Relaxed structures: Pm-3m TmAu(110) on P63/mcm Sc5Ge3(10-10)

8 cells of TmAu(110) on 3 of Sc5Ge3(10-10), with [1-10] along [1-213]; the film is strained by +2.8% and −2.2% in the plane and −0.2% along its normal. The learned potential PET-MAD placed the film on the substrate, for up to three pairs of terminations. DFT then relaxed up to 6 Å on each side of the interface, with the rest of the substrate held and the rest of the film rigid, and the same atoms of each slab alone.

The interface (40 Au, 36 Ge, 60 Sc and 40 Tm atoms), relaxed in r2SCAN+rVV10:
176
Lattice="5.8889 7.9262 0 -11.7778 7.9262 0 0 0 38.4" pbc="T T F"
Sc -1.481 2.246 6.814
Sc -4.415 5.685 6.819
Sc 1.474 5.685 6.819
Sc -7.37 10.172 6.814
Sc -1.481 10.172 6.814
Sc -4.415 13.611 6.819
Ge -4.419 2.982 6.915
Ge 1.47 2.982 6.915
Ge -1.469 4.944 6.921
Ge -4.419 10.909 6.915
Ge -7.358 12.87 6.921
Ge -1.469 12.87 6.921
Sc -7.362 6.955 8.55
Sc -1.474 6.955 8.55
Sc 4.415 6.955 8.55
Sc -10.308 8.899 8.55
Sc -4.419 8.899 8.55
Sc 1.47 8.899 8.55
Sc -5.888 3.963 9.165
Sc -2.944 3.964 9.165
Sc 0.001 3.963 9.165
Sc 2.945 3.964 9.165
Sc -5.888 11.889 9.165
Sc -2.944 11.89 9.165
Ge -1.469 1.541 9.474
Ge -4.413 6.386 9.48
Ge 1.476 6.386 9.48
Ge -7.358 9.467 9.474
Ge -1.469 9.467 9.474
Ge -4.413 14.312 9.48
Ge 1.475 2.403 11.028
Ge -7.359 5.523 11.031
Ge -1.47 5.523 11.031
Ge -4.414 10.329 11.028
Ge 1.475 10.329 11.028
Ge -7.359 13.45 11.031
Sc 0.002 0 11.415
Sc -8.832 7.927 11.418
Sc -5.887 7.926 11.415
Sc -2.943 7.927 11.418
Sc 0.002 7.926 11.415
Sc 2.946 7.927 11.418
Sc -1.472 3.008 12.042
Sc -4.417 4.918 12.042
Sc 1.472 4.918 12.042
Sc -7.361 10.935 12.042
Sc -1.472 10.935 12.042
Sc -4.417 12.844 12.042
Sc 1.472 2.054 13.695
Sc -7.361 5.872 13.695
Sc -1.472 5.872 13.695
Ge -10.306 7.08 13.695
Ge -4.417 7.08 13.695
Ge 1.472 7.08 13.695
Ge -7.361 8.772 13.695
Ge -1.472 8.772 13.695
Ge 4.417 8.772 13.695
Sc -4.417 9.98 13.695
Sc 1.472 9.98 13.695
Sc -7.361 13.799 13.695
Sc -1.438 10.927 15.341
Sc -1.485 3.017 15.372
Sc 1.484 4.921 15.357
Sc -4.394 4.982 15.391
Sc -7.388 10.877 15.403
Sc -4.487 12.848 15.356
Sc 2.96 7.908 15.921
Sc 0.009 0.019 15.96
Sc -8.848 7.875 16.024
Sc -5.889 7.948 16.006
Sc 0.011 8 16.02
Sc -2.937 7.954 16.057
Ge 1.518 2.411 16.391
Ge -7.274 5.51 16.351
Ge -1.466 5.558 16.39
Ge -4.472 10.326 16.411
Ge 1.526 10.402 16.354
Ge -7.332 13.383 16.356
Ge -1.451 1.506 17.805
Ge 1.519 6.445 17.793
Ge -4.432 6.442 17.978
Ge -7.444 9.4 17.992
Ge -1.466 9.563 18.023
Ge -4.509 14.282 17.953
Sc -2.968 11.949 18.058
Sc 0.026 4.036 18.221
Sc -5.847 3.953 18.301
Sc -2.862 4.048 18.372
Sc 2.918 3.979 18.351
Sc -5.927 11.731 18.422
Sc 4.431 6.85 18.679
Sc 1.727 9.014 18.715
Sc -7.453 6.819 18.79
Sc -1.348 7.012 18.873
Sc -10.444 8.96 18.865
Sc -4.227 8.985 18.981
Au -1.245 2.317 20.304
Au 1.365 6.185 20.367
Au -4.287 3.354 20.658
Au -7.596 12.645 20.804
Tm -4.719 6.242 20.923
Tm -4.735 13.625 20.886
Tm -7.432 9.365 21.003
Au -4.767 10.805 21.01
Tm -1.842 11.2 21.041
Tm 1.368 3.377 21.253
Tm -1.53 5.018 21.314
Au -7.747 6.329 21.422
Au -2.301 7.985 21.376
Tm 3.749 7.606 21.509
Au -11.012 8.429 21.505
Tm 0.557 8.775 21.557
Tm -3.667 3.407 23.549
Tm -3.806 9.34 23.485
Tm -6.52 11.496 23.512
Au -3.496 12.312 23.457
Tm 2.222 5.487 23.608
Tm -0.628 1.57 23.732
Au -3.665 6.365 23.74
Tm -9.425 7.391 23.661
Au -0.888 10.305 23.699
Au -6.485 14.396 23.739
Tm -6.52 5.363 23.771
Au -6.639 8.413 23.826
Au -9.336 10.399 23.793
Au -0.618 4.425 23.908
Tm -0.829 7.328 23.858
Au 2.36 8.432 23.875
Au -2.125 2.423 26.136
Tm 0.82 3.414 26.136
Au -5.069 4.405 26.136
Tm -2.125 5.396 26.136
Au -8.014 6.386 26.136
Au 0.82 6.386 26.136
Tm -5.069 7.377 26.136
Tm 3.764 7.377 26.136
Au -10.958 8.368 26.136
Au -2.125 8.368 26.136
Tm -8.014 9.359 26.136
Tm 0.82 9.359 26.136
Au -5.069 10.349 26.136
Tm -2.125 11.34 26.136
Au -8.014 12.331 26.136
Tm -5.069 13.322 26.136
Tm -0.663 1.429 28.678
Tm -3.607 3.41 28.678
Tm -6.551 5.392 28.678
Tm 2.282 5.392 28.678
Tm -9.496 7.373 28.678
Tm -0.663 7.373 28.678
Tm -3.607 9.355 28.678
Tm -6.551 11.336 28.678
Au -0.668 4.403 28.894
Au -3.612 6.385 28.894
Au -6.557 8.366 28.894
Au 2.277 8.366 28.894
Au -9.501 10.348 28.894
Au -0.668 10.348 28.894
Au -3.612 12.329 28.894
Au -6.557 14.311 28.894
Au -2.138 2.423 31.052
Au -5.083 4.405 31.052
Au -8.027 6.386 31.052
Au 0.806 6.386 31.052
Au -10.972 8.368 31.052
Au -2.138 8.368 31.052
Au -5.083 10.35 31.052
Au -8.027 12.331 31.052
Tm 0.809 3.416 31.373
Tm -2.135 5.398 31.373
Tm -5.08 7.379 31.373
Tm 3.754 7.379 31.373
Tm -8.024 9.361 31.373
Tm 0.809 9.361 31.373
Tm -2.135 11.342 31.373
Tm -5.08 13.324 31.373

The strained slab of Pm-3m TmAu(110) alone (40 Au and 40 Tm atoms), relaxed in r2SCAN+rVV10:
80
Lattice="5.8889 7.9262 0 -11.7778 7.9262 0 0 0 24" pbc="T T F"
Tm 0.822 3.478 7.078
Tm -2.127 5.455 7.057
Tm -5.066 7.441 7.078
Tm 3.762 7.437 7.057
Tm -8.015 9.418 7.057
Tm 0.822 9.422 7.078
Tm -2.127 11.4 7.057
Tm -5.067 13.386 7.078
Au -2.121 2.483 7.292
Au -5.074 4.468 7.289
Au -8.01 6.446 7.293
Au 0.815 6.449 7.289
Au -10.963 8.431 7.289
Au -2.121 8.427 7.292
Au -5.074 10.413 7.289
Au -8.01 12.39 7.292
Au -0.697 4.472 9.496
Au -3.556 6.442 9.498
Au -6.585 8.435 9.497
Au 2.333 8.424 9.498
Au -9.445 10.405 9.498
Au -0.697 10.416 9.496
Au -3.556 12.387 9.499
Au -6.586 14.379 9.496
Tm -0.646 1.497 9.564
Tm -3.603 3.473 9.562
Tm -6.535 5.46 9.564
Tm 2.285 5.454 9.562
Tm -9.492 7.436 9.562
Tm -0.646 7.441 9.564
Tm -3.603 9.417 9.562
Tm -6.535 11.405 9.564
Au -2.122 2.485 11.992
Tm 0.823 3.475 11.992
Au -5.066 4.466 11.992
Tm -2.122 5.457 11.992
Au -8.01 6.448 11.992
Au 0.823 6.448 11.992
Tm -5.066 7.439 11.992
Tm 3.767 7.439 11.992
Au -10.955 8.429 11.992
Au -2.122 8.429 11.992
Tm -8.01 9.42 11.992
Tm 0.823 9.42 11.992
Au -5.066 10.411 11.992
Tm -2.122 11.402 11.992
Au -8.01 12.392 11.992
Tm -5.066 13.383 11.992
Tm -0.659 1.49 14.535
Tm -3.604 3.472 14.535
Tm -6.548 5.453 14.535
Tm 2.285 5.453 14.535
Tm -9.493 7.435 14.535
Tm -0.659 7.435 14.535
Tm -3.604 9.416 14.535
Tm -6.548 11.398 14.535
Au -0.664 4.465 14.751
Au -3.609 6.446 14.751
Au -6.553 8.428 14.751
Au 2.28 8.428 14.751
Au -9.498 10.409 14.751
Au -0.664 10.409 14.751
Au -3.609 12.391 14.751
Au -6.553 14.372 14.751
Au -2.135 2.485 16.908
Au -5.08 4.466 16.908
Au -8.024 6.448 16.908
Au 0.809 6.448 16.908
Au -10.969 8.429 16.908
Au -2.135 8.429 16.908
Au -5.08 10.411 16.908
Au -8.024 12.393 16.908
Tm 0.813 3.478 17.229
Tm -2.132 5.459 17.229
Tm -5.076 7.441 17.229
Tm 3.757 7.441 17.229
Tm -8.021 9.422 17.229
Tm 0.813 9.422 17.229
Tm -2.132 11.404 17.229
Tm -5.076 13.385 17.229

The interface (40 Au, 36 Ge, 60 Sc and 40 Tm atoms), relaxed in r2SCAN+rVV10:
176
Lattice="5.8889 7.9262 0 -11.7778 7.9262 0 0 0 38.4" pbc="T T F"
Ge 1.477 2.271 6.815
Ge -7.353 5.652 6.817
Ge -1.464 5.652 6.817
Ge -4.412 10.198 6.815
Ge 1.477 10.198 6.815
Ge -7.353 13.578 6.817
Sc -0.001 0.003 7.256
Sc -8.833 7.922 7.254
Sc -5.889 7.929 7.256
Sc -2.944 7.922 7.254
Sc -0.001 7.929 7.256
Sc 2.945 7.922 7.254
Sc -1.482 3.044 7.668
Sc -4.428 4.881 7.661
Sc 1.461 4.881 7.661
Sc -7.371 10.97 7.668
Sc -1.482 10.97 7.668
Sc -4.428 12.807 7.661
Sc 1.468 2.044 9.481
Sc -7.362 5.883 9.483
Sc -1.473 5.883 9.483
Ge -10.309 7.018 9.481
Ge -4.42 7.018 9.481
Ge 1.469 7.018 9.481
Ge -7.364 8.834 9.482
Ge -1.475 8.834 9.482
Ge 4.414 8.834 9.482
Sc -4.421 9.97 9.481
Sc 1.468 9.97 9.481
Sc -7.362 13.809 9.483
Sc -1.477 3.022 11.135
Sc -4.417 4.904 11.134
Sc 1.472 4.904 11.134
Sc -7.366 10.948 11.135
Sc -1.477 10.948 11.135
Sc -4.417 12.831 11.134
Sc 0 0 11.749
Sc -8.833 7.926 11.749
Sc -5.889 7.926 11.749
Sc -2.945 7.926 11.749
Sc 0 7.926 11.749
Sc 2.945 7.926 11.749
Ge 1.472 2.405 12.161
Ge -7.361 5.522 12.161
Ge -1.472 5.522 12.161
Ge -4.417 10.331 12.161
Ge 1.472 10.331 12.161
Ge -7.361 13.448 12.161
Ge -1.472 1.559 13.626
Ge -4.417 6.368 13.626
Ge 1.472 6.368 13.626
Ge -7.361 9.485 13.626
Ge -1.472 9.485 13.626
Ge -4.417 14.294 13.626
Sc -5.889 3.963 14.038
Sc -2.945 3.963 14.038
Sc 0 3.963 14.038
Sc 2.944 3.963 14.038
Sc -5.889 11.889 14.038
Sc -2.944 11.889 14.038
Sc -7.379 6.965 14.68
Sc -1.466 6.969 14.672
Sc 4.408 6.98 14.664
Sc -10.33 8.886 14.677
Sc -4.405 8.893 14.665
Sc 1.463 8.877 14.664
Sc -1.477 1.895 16.321
Ge -4.416 3.087 16.279
Ge 1.375 3.113 16.349
Ge -1.371 4.81 16.329
Sc 1.446 6.032 16.317
Sc -4.469 6.059 16.32
Sc -7.375 9.793 16.318
Sc -1.49 9.825 16.32
Ge -4.343 11.057 16.318
Ge -1.526 12.736 16.331
Ge -7.37 12.774 16.296
Sc -4.425 13.968 16.328
Sc -1.606 6.948 18.038
Sc -4.525 8.936 18.015
Sc -7.283 6.901 18.105
Sc -10.217 8.911 18.092
Sc 1.432 8.916 18.143
Sc 4.38 6.963 18.159
Sc -2.966 4.122 18.414
Sc -5.87 11.89 18.445
Sc -8.812 11.822 18.453
Sc 0.028 11.813 18.471
Sc -0.014 3.93 18.845
Sc -2.915 11.96 18.765
Ge -1.761 1.696 18.959
Ge 1.496 6.269 18.971
Ge -4.536 6.377 18.992
Ge -7.361 9.505 18.966
Ge -1.443 9.451 18.966
Ge -4.61 14.316 18.957
Au -6.602 13.646 20.741
Au 2.917 7.833 20.772
Au -2.75 5.758 20.869
Au -6.078 7.968 20.864
Au -9.387 10.076 20.853
Tm -3.27 8.84 21.126
Tm -0.168 0.871 21.197
Tm -8.942 7.081 21.183
Tm -0.201 7.103 21.172
Au -0.279 10.165 21.19
Tm -3.284 2.774 21.298
Tm -6.115 5.134 21.302
Tm 2.538 5.01 21.416
Tm -6.286 10.823 21.386
Au -3.441 11.836 21.453
Au -0.451 3.917 21.572
Tm -4.828 7.112 23.629
Tm 4.016 7.08 23.592
Au -1.89 8.028 23.616
Tm -4.847 13.036 23.638
Tm 1.151 2.983 23.689
Tm -1.913 5.116 23.656
Au -10.636 7.991 23.74
Tm -7.749 8.977 23.678
Tm 1.082 8.996 23.688
Tm -1.813 10.967 23.657
Au -1.792 2.127 23.786
Au -4.741 4.121 23.756
Au -7.812 5.98 23.767
Au 0.997 6.002 23.777
Au -4.7 10.071 23.805
Au -7.693 11.996 23.803
Tm -0.363 1.077 26.119
Tm -3.308 3.059 26.119
Au -0.363 4.049 26.119
Tm -6.252 5.04 26.119
Tm 2.581 5.04 26.119
Au -3.308 6.031 26.119
Tm -9.197 7.022 26.119
Tm -0.363 7.022 26.119
Au -6.252 8.012 26.119
Au 2.581 8.012 26.119
Tm -3.308 9.003 26.119
Au -9.197 9.994 26.119
Au -0.363 9.994 26.119
Tm -6.252 10.985 26.119
Au -3.308 11.976 26.119
Au -6.252 13.957 26.119
Tm 1.099 3.055 28.661
Tm -1.845 5.036 28.661
Tm -4.79 7.018 28.661
Tm 4.043 7.018 28.661
Tm -7.734 8.999 28.661
Tm 1.099 8.999 28.661
Tm -1.845 10.981 28.661
Tm -4.79 12.962 28.661
Au -1.851 2.066 28.877
Au -4.795 4.048 28.877
Au -7.739 6.029 28.877
Au 1.094 6.029 28.877
Au -10.684 8.011 28.877
Au -1.851 8.011 28.877
Au -4.795 9.992 28.877
Au -7.739 11.974 28.877
Au -0.377 4.049 31.035
Au -3.321 6.031 31.035
Au -6.266 8.012 31.035
Au 2.568 8.012 31.035
Au -9.21 9.994 31.035
Au -0.377 9.994 31.035
Au -3.321 11.976 31.035
Au -6.266 13.957 31.035
Tm -0.374 1.079 31.355
Tm -3.318 3.061 31.355
Tm -6.263 5.042 31.355
Tm 2.571 5.042 31.355
Tm -9.207 7.024 31.355
Tm -0.373 7.024 31.355
Tm -3.318 9.005 31.355
Tm -6.263 10.987 31.355

The interface (40 Au, 36 Ge, 60 Sc and 40 Tm atoms), relaxed in r2SCAN+rVV10:
176
Lattice="5.8889 7.9262 0 -11.7778 7.9262 0 0 0 38.4" pbc="T T F"
Sc -7.362 6.857 6.94
Sc -1.474 6.857 6.94
Sc 4.415 6.857 6.94
Sc -10.307 8.998 6.939
Sc -4.418 8.998 6.939
Sc 1.471 8.998 6.939
Sc -5.885 3.963 7.471
Sc -2.944 3.964 7.469
Sc 0.004 3.963 7.471
Sc 2.945 3.964 7.469
Sc -5.885 11.889 7.471
Sc -2.944 11.89 7.469
Ge -1.468 1.539 7.605
Ge -4.415 6.387 7.61
Ge 1.474 6.387 7.61
Ge -7.356 9.465 7.605
Ge -1.467 9.465 7.605
Ge -4.415 14.313 7.61
Ge 1.476 2.418 9.315
Ge -7.359 5.509 9.318
Ge -1.47 5.509 9.318
Ge -4.414 10.344 9.315
Ge 1.475 10.344 9.315
Ge -7.359 13.435 9.318
Sc 0 0.002 9.675
Sc -8.832 7.927 9.677
Sc -5.889 7.928 9.675
Sc -2.943 7.927 9.677
Sc 0 7.928 9.675
Sc 2.945 7.927 9.677
Sc -1.474 2.99 10.322
Sc -4.417 4.936 10.322
Sc 1.471 4.936 10.322
Sc -7.362 10.916 10.322
Sc -1.474 10.916 10.322
Sc -4.417 12.863 10.322
Sc 1.472 2.054 11.966
Sc -7.361 5.872 11.966
Sc -1.472 5.872 11.966
Ge -10.306 7.08 11.966
Ge -4.417 7.08 11.966
Ge 1.472 7.08 11.966
Ge -7.361 8.772 11.966
Ge -1.472 8.772 11.966
Ge 4.417 8.772 11.966
Sc -4.417 9.98 11.966
Sc 1.472 9.98 11.966
Sc -7.361 13.799 11.966
Sc -1.472 3.008 13.619
Sc -4.417 4.918 13.619
Sc 1.472 4.918 13.619
Sc -7.361 10.935 13.619
Sc -1.472 10.935 13.619
Sc -4.417 12.844 13.619
Sc 0.011 7.936 14.232
Sc 2.946 7.927 14.224
Sc 5.88 7.917 14.231
Sc -8.84 7.903 14.265
Sc -5.889 7.928 14.253
Sc -2.937 7.95 14.265
Ge 1.477 2.381 14.655
Ge -7.336 5.537 14.668
Ge -1.471 5.548 14.655
Ge -4.442 10.315 14.668
Ge 1.462 10.337 14.69
Ge -7.349 13.441 14.694
Ge -1.497 1.527 16.074
Ge -4.41 6.417 16.145
Ge 1.502 6.401 16.075
Ge -7.37 9.438 16.149
Ge -1.415 9.499 16.122
Ge -4.472 14.281 16.125
Sc 0.003 3.967 16.447
Sc -2.945 11.887 16.427
Sc -2.927 4.008 16.525
Sc -8.845 11.85 16.539
Sc -5.89 4.036 16.594
Sc -5.886 11.816 16.599
Sc -1.399 7.012 17.213
Sc -10.375 8.848 17.207
Sc 4.418 6.947 17.29
Sc -7.37 6.963 17.258
Sc -4.409 8.886 17.261
Sc 1.487 8.91 17.284
Sc -1.412 2.07 18.624
Sc 1.428 5.877 18.628
Ge 1.409 3.038 18.802
Ge -4.476 3.237 18.764
Ge -1.411 4.895 18.793
Sc -4.089 6.04 18.798
Sc -7.7 9.807 18.8
Sc -1.296 9.966 18.786
Ge -4.064 11.023 18.791
Ge -7.28 12.622 18.793
Ge -1.82 12.748 18.789
Sc -4.576 13.801 18.786
Au -5.898 7.92 20.005
Au 3.034 7.886 20.102
Tm 0.329 0.881 20.791
Tm -0.341 6.988 20.812
Au -0.052 3.932 21.029
Tm -8.463 6.99 20.969
Tm -3.312 8.816 20.968
Tm -2.962 2.804 21.134
Tm -5.88 4.758 21.059
Tm 2.886 4.971 21.13
Tm -5.903 11.02 21.061
Au -2.938 11.866 21.175
Au -0.186 9.825 21.34
Au -5.837 13.884 21.293
Au -3.114 5.937 21.389
Au -8.687 9.858 21.392
Tm 1.366 2.937 23.524
Tm -1.425 4.92 23.521
Au -7.377 5.924 23.535
Tm 4.422 7.002 23.51
Au -1.616 7.835 23.496
Au -10.196 7.963 23.487
Tm 1.398 8.793 23.538
Au -4.447 9.88 23.535
Tm -4.403 12.906 23.546
Au -4.44 3.85 23.577
Tm -4.509 6.883 23.579
Tm -7.311 8.918 23.589
Tm -1.548 10.841 23.578
Au -7.373 11.951 23.579
Au -1.604 1.968 23.671
Au 1.534 5.888 23.656
Tm -0.025 0.963 25.985
Tm -2.969 2.945 25.985
Au -0.025 3.935 25.985
Tm -5.914 4.926 25.985
Tm 2.92 4.926 25.985
Au -2.969 5.917 25.985
Tm -8.858 6.908 25.985
Tm -0.025 6.908 25.985
Au -5.914 7.898 25.985
Au 2.92 7.898 25.985
Tm -2.969 8.889 25.985
Au -8.858 9.88 25.985
Au -0.025 9.88 25.985
Tm -5.914 10.871 25.985
Au -2.969 11.861 25.985
Au -5.914 13.843 25.985
Tm 1.437 2.941 28.527
Tm -1.507 4.922 28.527
Tm -4.452 6.904 28.527
Tm 4.382 6.904 28.527
Tm -7.396 8.885 28.527
Tm 1.437 8.885 28.527
Tm -1.507 10.867 28.527
Tm -4.452 12.848 28.527
Au -1.512 1.952 28.743
Au -4.457 3.934 28.743
Au -7.401 5.915 28.743
Au 1.432 5.915 28.743
Au -10.346 7.897 28.743
Au -1.512 7.897 28.743
Au -4.457 9.878 28.743
Au -7.401 11.86 28.743
Au -0.039 3.935 30.901
Au -2.983 5.917 30.901
Au -5.928 7.899 30.901
Au 2.906 7.899 30.901
Au -8.872 9.88 30.901
Au -0.039 9.88 30.901
Au -2.983 11.862 30.901
Au -5.928 13.843 30.901
Tm -0.035 0.965 31.222
Tm -2.98 2.947 31.222
Tm -5.924 4.928 31.222
Tm 2.909 4.928 31.222
Tm -8.869 6.91 31.222
Tm -0.035 6.91 31.222
Tm -2.98 8.891 31.222
Tm -5.924 10.873 31.222
